Relaxed structures from a DFT study of tricarbonyl(2,3-dimethylbutadiene)ruthenium adsorbed on hydroxylated monoclinic HfO2(-111), with 2.3 terminal OH and 2.3 bridging OH per nm²

They can include metastable forms and reference structures, such as a clean host or a free molecule. Learned potentials proposed many of the starting structures, and made any amorphous part.

A slab (C9H22Hf36O81Ru), relaxed in r2SCAN+rVV10 with the first 45 atoms held:
149
Lattice="11.8704 0 0 -4.9449 11.0328 0 0 0 32" pbc="T T F"
H 5.751 0.775 5.004
H 0.148 4.439 5
H 6.411 8.122 5.001
O 6.536 0.742 5.556
O 0.933 4.409 5.553
O 7.196 8.091 5.554
H 7.313 2.317 5.789
H 1.708 5.995 5.787
H -3.897 9.674 5.787
O 7.827 3.063 6.194
O 2.221 6.74 6.193
O -3.384 10.418 6.194
O 10.59 0.437 6.717
O 4.985 4.115 6.717
O -0.62 7.793 6.717
O 4.18 0.523 6.891
O -1.425 4.201 6.891
O 4.84 7.878 6.891
O 1.743 1.992 7.309
Hf 9.5 2.307 7.263
O 8.008 5.67 7.308
Hf 3.895 5.984 7.263
O 2.403 9.348 7.307
Hf -1.71 9.662 7.263
Hf 6.26 0.164 7.485
O 8.253 0.694 7.528
Hf 3.756 2.563 7.468
Hf 0.655 3.841 7.484
O 2.648 4.372 7.528
Hf -1.849 6.241 7.467
Hf 6.92 7.519 7.484
O -2.957 8.05 7.527
Hf 4.416 9.918 7.467
Hf 0.508 0.409 7.787
Hf 6.774 4.087 7.787
Hf 1.168 7.764 7.787
O 5.817 2.115 8.188
O 0.213 5.793 8.187
O 6.478 9.47 8.187
O -0.555 2.245 8.378
O 5.71 5.923 8.378
O 0.104 9.6 8.378
O 8.502 3.201 8.729
O 2.897 6.879 8.728
O -2.708 10.556 8.728
O 3.697 2.764 9.433
O -1.907 6.45 9.437
O 4.361 10.12 9.434
O 6.612 0.146 9.786
O 1.006 3.828 9.788
O 7.279 7.505 9.793
O 0.206 0.297 9.94
O 6.47 3.977 9.938
O 0.864 7.658 9.941
Hf 5.49 1.974 10.292
Hf -0.121 5.661 10.304
Hf 6.157 9.331 10.296
Hf -0.268 2.277 10.542
Hf 5.998 5.956 10.543
O 4.223 0.412 10.614
O -1.384 4.09 10.613
O 4.886 7.77 10.612
Hf 0.389 9.635 10.565
O 9.624 1.679 10.674
O 4.02 5.361 10.673
Hf 2.906 7.175 10.748
O -1.584 9.035 10.688
Hf 8.51 3.492 10.75
Hf -2.696 10.848 10.755
Hf 8.361 0.117 10.981
Hf 2.754 3.8 10.977
Hf -2.842 7.468 11.002
O 1.769 1.792 11.353
O 8.034 5.469 11.357
O 2.428 9.152 11.352
O 7.229 1.945 11.503
O 1.63 5.636 11.503
O -3.97 9.306 11.515
O 4.552 3.005 11.839
O 5.212 10.357 11.846
O -1.059 6.67 11.866
O -0.281 2.541 12.571
O 5.982 6.215 12.574
O 0.379 9.911 12.6
O 8.797 3.503 12.907
O 3.21 7.205 12.915
O -2.396 10.886 12.939
O 2.421 3.675 13.064
O -3.184 7.33 13.102
O 3.094 11.016 13.081
Hf 1.468 1.688 13.503
Hf 7.73 5.348 13.503
Hf 2.13 9.038 13.498
O 5.593 1.393 13.776
Hf 7.588 1.925 13.793
Hf 4.492 3.222 13.797
O -0.006 5.067 13.773
Hf 1.981 5.609 13.791
O 6.26 8.748 13.751
Hf -3.611 9.283 13.806
Hf 5.16 10.564 13.808
Hf -1.119 6.878 13.854
O 0.244 0.096 13.999
Hf -1.265 3.461 14.034
O 6.506 3.771 13.999
Hf 5.008 7.147 14.034
O 0.912 7.451 13.987
Hf -0.61 10.838 14.097
O 9.664 1.565 14.415
O 4.06 5.249 14.411
O -1.545 8.918 14.397
O 3.252 1.711 14.542
O -2.365 5.297 14.55
O 3.925 9.02 14.585
O 0.413 2.709 15.099
O 6.682 6.386 15.103
O 1.14 10.055 15.095
H 0.937 3.46 15.488
H 7.199 7.134 15.498
H 1.641 10.821 15.477
O 7.328 1.363 15.741
O 1.752 4.981 15.733
O -3.903 8.707 15.745
H 2.612 4.85 16.145
H 8.162 1.328 16.219
O -0.747 6.761 16.302
H -3.114 8.668 16.292
O -1.098 10.929 16.576
H 2.822 8.188 16.994
C -0.592 7.523 17.153
C -0.796 10.148 17.377
H 2.791 10.183 17.37
H 2.298 6.588 17.525
C 2.698 7.543 17.864
H 6.935 0.451 18.255
H 3.688 7.364 18.298
C 2.518 10.537 18.362
Ru -0.304 8.756 18.552
C 1.797 8.139 18.905
H 3.441 10.731 18.918
C 1.697 9.546 19.124
H 0.886 6.261 19.419
C -1.917 8.524 19.581
C 0.923 7.31 19.688
H 5.476 0.012 20.129
C 0.719 9.978 20.082
O -2.856 8.389 20.217
H 0.789 7.506 20.744
H 0.623 9.469 21.033

A slab (C9H22Hf36O81Ru), relaxed in r2SCAN+rVV10 with the first 45 atoms held:
149
Lattice="11.8704 0 0 -4.9449 11.0328 0 0 0 32" pbc="T T F"
H 5.751 0.775 5.004
H 0.148 4.439 5
H 6.411 8.122 5.001
O 6.536 0.742 5.556
O 0.933 4.409 5.553
O 7.196 8.091 5.554
H 7.313 2.317 5.789
H 1.708 5.995 5.787
H -3.897 9.674 5.787
O 7.827 3.063 6.194
O 2.221 6.74 6.193
O -3.384 10.418 6.194
O 10.59 0.437 6.717
O 4.985 4.115 6.717
O -0.62 7.793 6.717
O 4.18 0.523 6.891
O -1.425 4.201 6.891
O 4.84 7.878 6.891
O 1.743 1.992 7.309
Hf 9.5 2.307 7.263
O 8.008 5.67 7.308
Hf 3.895 5.984 7.263
O 2.403 9.348 7.307
Hf -1.71 9.662 7.263
Hf 6.26 0.164 7.485
O 8.253 0.694 7.528
Hf 3.756 2.563 7.468
Hf 0.655 3.841 7.484
O 2.648 4.372 7.528
Hf -1.849 6.241 7.467
Hf 6.92 7.519 7.484
O -2.957 8.05 7.527
Hf 4.416 9.918 7.467
Hf 0.508 0.409 7.787
Hf 6.774 4.087 7.787
Hf 1.168 7.764 7.787
O 5.817 2.115 8.188
O 0.213 5.793 8.187
O 6.478 9.47 8.187
O -0.555 2.245 8.378
O 5.71 5.923 8.378
O 0.104 9.6 8.378
O 8.502 3.201 8.729
O 2.897 6.879 8.728
O -2.708 10.556 8.728
O 3.697 2.764 9.432
O -1.905 6.449 9.44
O 4.362 10.12 9.432
O 6.613 0.147 9.783
O 1.005 3.831 9.79
O 7.279 7.503 9.795
O 0.203 0.295 9.938
O 6.471 3.983 9.941
O 0.865 7.652 9.94
Hf 5.491 1.975 10.291
Hf -0.121 5.662 10.306
Hf 6.157 9.329 10.294
Hf -0.269 2.277 10.544
Hf 0.391 9.63 10.541
O 4.223 0.412 10.612
O -1.382 4.092 10.618
Hf 5.998 5.961 10.568
O 4.885 7.768 10.605
O 9.625 1.683 10.674
O 4.021 5.357 10.684
O -1.585 9.034 10.682
Hf 8.509 3.5 10.751
Hf 2.914 7.173 10.751
Hf -2.701 10.847 10.751
Hf 8.364 0.121 10.975
Hf 2.754 3.791 10.977
Hf -2.842 7.47 11.006
O 1.765 1.79 11.347
O 2.434 9.148 11.347
O 8.031 5.475 11.365
O 7.233 1.955 11.495
O 1.636 5.631 11.511
O -3.976 9.302 11.518
O 4.546 2.997 11.837
O 5.214 10.357 11.843
O -1.055 6.674 11.874
O -0.283 2.533 12.575
O 5.982 6.243 12.603
O 0.386 9.899 12.567
O 8.803 3.516 12.912
O 3.225 7.21 12.931
O -2.412 10.885 12.918
O 2.411 3.642 13.066
O -3.173 7.339 13.108
O 3.085 11.031 13.064
Hf 1.467 1.681 13.508
Hf 7.727 5.361 13.514
Hf 2.137 9.04 13.489
O 5.601 1.386 13.744
Hf 7.588 1.933 13.785
Hf 4.492 3.204 13.797
O -0.004 5.072 13.772
Hf 1.995 5.597 13.765
O 6.25 8.75 13.794
Hf -3.623 9.283 13.815
Hf 5.154 10.58 13.802
Hf -1.11 6.886 13.864
O 0.243 0.096 14.01
Hf -1.263 3.469 14.036
O 6.504 3.769 13.992
O 0.925 7.449 13.972
Hf -0.604 10.823 14.022
Hf 4.997 7.153 14.11
O 9.656 1.573 14.419
O 4.06 5.206 14.356
O -1.543 8.946 14.403
O 3.261 1.662 14.575
O -2.352 5.316 14.568
O 3.911 9.071 14.553
O 0.413 2.707 15.099
O 6.709 6.374 15.112
O 1.083 10.063 15.094
H 0.938 3.462 15.481
H 7.223 7.117 15.521
H 1.608 10.823 15.453
O 7.311 1.353 15.733
O 1.749 4.967 15.708
O -3.868 8.685 15.753
H 8.144 1.346 16.214
H 2.585 4.833 16.163
H -3.045 8.616 16.245
O -0.543 6.964 16.355
O 4.074 7.122 16.488
C 0.346 7.182 17.057
C 3.149 7.275 17.166
H 2.876 10.649 17.438
H 0.813 11.014 17.541
H -0.675 10.098 17.839
H 4.271 10.02 18.328
C 0.214 10.526 18.306
Ru 1.694 7.502 18.36
C 3.262 10.421 18.429
H 4.816 0.263 19.006
H 8.277 0.325 18.99
C 1.67 5.738 19.109
C 0.963 9.481 19.074
C 2.386 9.453 19.166
O 1.667 4.7 19.586
H -0.8 8.351 19.562
C 0.265 8.421 19.756
H 4.029 8.273 19.895
C 2.952 8.386 19.944
H 0.544 8.15 20.768
H 2.521 8.123 20.902

A slab (C9H22Hf36O81Ru), relaxed in r2SCAN+rVV10 with the first 45 atoms held:
149
Lattice="11.8704 0 0 -4.9449 11.0328 0 0 0 32" pbc="T T F"
H 5.751 0.775 5.004
H 0.148 4.439 5
H 6.411 8.122 5.001
O 6.536 0.742 5.556
O 0.933 4.409 5.553
O 7.196 8.091 5.554
H 7.313 2.317 5.789
H 1.708 5.995 5.787
H -3.897 9.674 5.787
O 7.827 3.063 6.194
O 2.221 6.74 6.193
O -3.384 10.418 6.194
O 10.59 0.437 6.717
O 4.985 4.115 6.717
O -0.62 7.793 6.717
O 4.18 0.523 6.891
O -1.425 4.201 6.891
O 4.84 7.878 6.891
O 1.743 1.992 7.309
Hf 9.5 2.307 7.263
O 8.008 5.67 7.308
Hf 3.895 5.984 7.263
O 2.403 9.348 7.307
Hf -1.71 9.662 7.263
Hf 6.26 0.164 7.485
O 8.253 0.694 7.528
Hf 3.756 2.563 7.468
Hf 0.655 3.841 7.484
O 2.648 4.372 7.528
Hf -1.849 6.241 7.467
Hf 6.92 7.519 7.484
O -2.957 8.05 7.527
Hf 4.416 9.918 7.467
Hf 0.508 0.409 7.787
Hf 6.774 4.087 7.787
Hf 1.168 7.764 7.787
O 5.817 2.115 8.188
O 0.213 5.793 8.187
O 6.478 9.47 8.187
O -0.555 2.245 8.378
O 5.71 5.923 8.378
O 0.104 9.6 8.378
O 8.502 3.201 8.729
O 2.897 6.879 8.728
O -2.708 10.556 8.728
O 3.715 2.782 9.444
O -1.896 6.467 9.425
O 4.356 10.135 9.438
O 6.631 0.17 9.812
O 1.02 3.818 9.797
O 7.271 7.522 9.772
O 0.202 0.308 9.949
O 6.466 3.968 9.95
O 0.864 7.657 9.938
Hf 5.496 1.98 10.299
Hf -0.107 5.653 10.289
Hf 6.149 9.335 10.288
O -1.385 4.094 10.547
Hf 5.996 5.965 10.535
Hf 0.394 9.645 10.543
O 4.221 0.416 10.561
Hf -0.281 2.289 10.595
O 4.873 7.761 10.581
O 9.613 1.681 10.702
Hf 8.523 3.52 10.734
O 4.031 5.332 10.712
O -1.569 9.051 10.707
Hf 2.906 7.153 10.755
Hf -2.703 10.866 10.757
Hf 8.371 0.108 11.023
Hf 2.749 3.778 11.005
Hf -2.846 7.493 10.962
O 8.033 5.51 11.303
O 1.761 1.8 11.372
O 2.419 9.13 11.355
O 1.622 5.615 11.507
O -3.977 9.32 11.498
O 7.243 1.968 11.58
O -1.061 6.663 11.834
O 4.536 2.89 11.902
O 5.184 10.297 11.857
O -0.275 2.609 12.614
O 6.008 6.28 12.555
O 0.421 10.033 12.577
O 8.878 3.624 12.829
O 3.207 7.163 12.913
O -2.378 10.898 12.916
O 2.436 3.673 13.107
O -3.16 7.38 13.053
O 3.036 10.993 13.128
Hf 1.434 1.707 13.517
Hf 7.769 5.412 13.454
Hf 2.149 9.023 13.483
Hf 7.693 2.041 13.724
Hf 4.521 3.228 13.848
O 6.509 3.834 13.806
O -0.035 5.075 13.827
Hf 1.959 5.59 13.822
Hf -1.1 6.911 13.791
O 6.289 8.72 13.813
Hf -3.596 9.303 13.799
Hf 5.159 10.509 13.829
O 0.901 7.457 13.948
O 0.26 0.085 13.98
Hf 5.012 7.122 14.045
O 9.711 1.465 14.108
Hf -0.58 10.851 14.066
O 5.757 1.459 14.202
Hf -1.367 3.491 14.183
O 4.085 5.228 14.439
O -1.511 8.976 14.407
O 3.279 1.66 14.548
O -2.354 5.454 14.568
O 3.9 8.95 14.555
O 0.381 2.691 15.147
O 6.712 6.348 15.097
O 1.055 9.939 15.138
O 8.636 3.067 15.434
H 7.237 7.09 15.486
H 0.89 3.423 15.569
O -3.817 8.692 15.743
H 1.589 10.524 15.689
O 1.732 5.063 15.77
H 8.217 3.813 15.879
H 10.065 0.492 16.107
H -2.982 8.63 16.218
H 2.546 5.01 16.278
H 8.233 0.976 16.505
H 6.534 10.463 16.618
C 5.487 10.72 16.739
H 4.571 7.623 16.855
H 6.177 8.243 17.292
C 4.621 9.712 17.285
C 7.9 0.448 17.392
H 1.828 8.582 17.415
C 5.114 8.315 17.515
C 3.297 10.104 17.632
H 6.952 0.796 17.79
C 2.315 9.14 18.223
O -1.392 3.3 18.255
C 10.188 2.215 18.467
H 4.933 7.964 18.531
Ru 9.676 0.378 18.706
H 1.535 9.668 18.771
H 2.783 8.42 18.894
C 6.276 10.782 19.636
O 7.214 10.383 20.159
C 8.657 0.546 20.306
O 8.016 0.639 21.25

A slab (C9H22Hf36O81Ru), relaxed in r2SCAN+rVV10 with the first 45 atoms held:
149
Lattice="11.8704 0 0 -4.9449 11.0328 0 0 0 32" pbc="T T F"
H 5.751 0.775 5.004
H 0.148 4.439 5
H 6.411 8.122 5.001
O 6.536 0.742 5.556
O 0.933 4.409 5.553
O 7.196 8.091 5.554
H 7.313 2.317 5.789
H 1.708 5.995 5.787
H -3.897 9.674 5.787
O 7.827 3.063 6.194
O 2.221 6.74 6.193
O -3.384 10.418 6.194
O 10.59 0.437 6.717
O 4.985 4.115 6.717
O -0.62 7.793 6.717
O 4.18 0.523 6.891
O -1.425 4.201 6.891
O 4.84 7.878 6.891
O 1.743 1.992 7.309
Hf 9.5 2.307 7.263
O 8.008 5.67 7.308
Hf 3.895 5.984 7.263
O 2.403 9.348 7.307
Hf -1.71 9.662 7.263
Hf 6.26 0.164 7.485
O 8.253 0.694 7.528
Hf 3.756 2.563 7.468
Hf 0.655 3.841 7.484
O 2.648 4.372 7.528
Hf -1.849 6.241 7.467
Hf 6.92 7.519 7.484
O -2.957 8.05 7.527
Hf 4.416 9.918 7.467
Hf 0.508 0.409 7.787
Hf 6.774 4.087 7.787
Hf 1.168 7.764 7.787
O 5.817 2.115 8.188
O 0.213 5.793 8.187
O 6.478 9.47 8.187
O -0.555 2.245 8.378
O 5.71 5.923 8.378
O 0.104 9.6 8.378
O 8.502 3.201 8.729
O 2.897 6.879 8.728
O -2.708 10.556 8.728
O 3.698 2.771 9.438
O -1.904 6.443 9.434
O 4.358 10.12 9.432
O 6.61 0.149 9.787
O 1.013 3.827 9.793
O 7.272 7.502 9.787
O 0.205 0.299 9.937
O 6.469 3.981 9.941
O 0.866 7.652 9.939
Hf 5.485 1.982 10.303
Hf -0.111 5.654 10.295
Hf 6.151 9.331 10.293
Hf -0.267 2.278 10.543
Hf 0.392 9.632 10.542
O 4.222 0.411 10.615
O -1.379 4.092 10.616
Hf 5.995 5.958 10.565
O 4.883 7.769 10.611
O 9.626 1.684 10.673
Hf 8.509 3.498 10.749
O 4.021 5.358 10.689
O -1.586 9.033 10.673
Hf 2.911 7.173 10.753
Hf -2.7 10.845 10.751
Hf 8.36 0.124 10.977
Hf 2.764 3.788 10.999
Hf -2.851 7.473 10.983
O 1.77 1.788 11.357
O 8.033 5.475 11.354
O 2.429 9.149 11.352
O 7.235 1.957 11.499
O 1.636 5.63 11.516
O -3.981 9.301 11.505
O -1.052 6.682 11.846
O 5.213 10.362 11.841
O 4.544 2.991 11.864
O -0.281 2.533 12.573
O 5.985 6.239 12.598
O 0.377 9.893 12.573
O 8.812 3.524 12.915
O 3.21 7.213 12.934
O -2.413 10.859 12.913
O 8.025 0 13.065
O 2.419 3.648 13.099
O -3.171 7.34 13.082
Hf 1.467 1.668 13.503
Hf 7.734 5.361 13.502
Hf 2.129 9.045 13.502
O -0.002 5.07 13.75
O 5.596 1.386 13.765
Hf 7.586 1.931 13.797
Hf 1.996 5.609 13.785
Hf -1.106 6.887 13.807
O 6.254 8.751 13.78
Hf -3.622 9.275 13.81
Hf 5.152 10.582 13.799
Hf 4.488 3.2 13.85
O 0.244 0.092 14.012
Hf -1.26 3.47 14.028
O 6.511 3.772 13.971
O 0.907 7.451 14.004
Hf -0.605 10.816 14.035
Hf 5 7.164 14.094
O 9.667 1.574 14.409
O 4.053 5.239 14.39
O -1.543 8.919 14.421
O 3.911 9.07 14.538
O 3.24 1.624 14.563
O -2.336 5.34 14.572
O 0.418 2.711 15.105
O 6.729 6.364 15.095
O 1.077 10.067 15.103
H 0.943 3.468 15.468
H 7.235 7.112 15.506
H 1.598 10.82 15.49
O 7.338 1.328 15.732
O 1.707 5.04 15.738
O -3.882 8.686 15.749
H 8.165 1.26 16.217
H 2.522 4.981 16.25
H -3.063 8.637 16.249
O 4.889 3.11 16.337
O 4.515 7.288 16.545
C 4.683 3.834 17.209
C 4.45 6.467 17.357
H 1.004 3.895 17.759
H 1.009 5.987 17.801
H 1.918 2.446 18.189
C 1.452 3.348 18.585
Ru 4.336 5.063 18.609
H 1.586 7.421 18.66
C 1.273 6.383 18.781
H 0.651 3.03 19.26
C 2.438 4.167 19.361
C 6.102 5.157 19.371
H 0.376 6.383 19.409
C 2.347 5.59 19.464
H 3.714 2.498 19.814
O 7.139 5.216 19.846
C 3.557 3.551 20.019
C 3.38 6.239 20.219
H 3.405 7.321 20.173
H 3.836 3.854 21.02
H 3.707 5.826 21.165
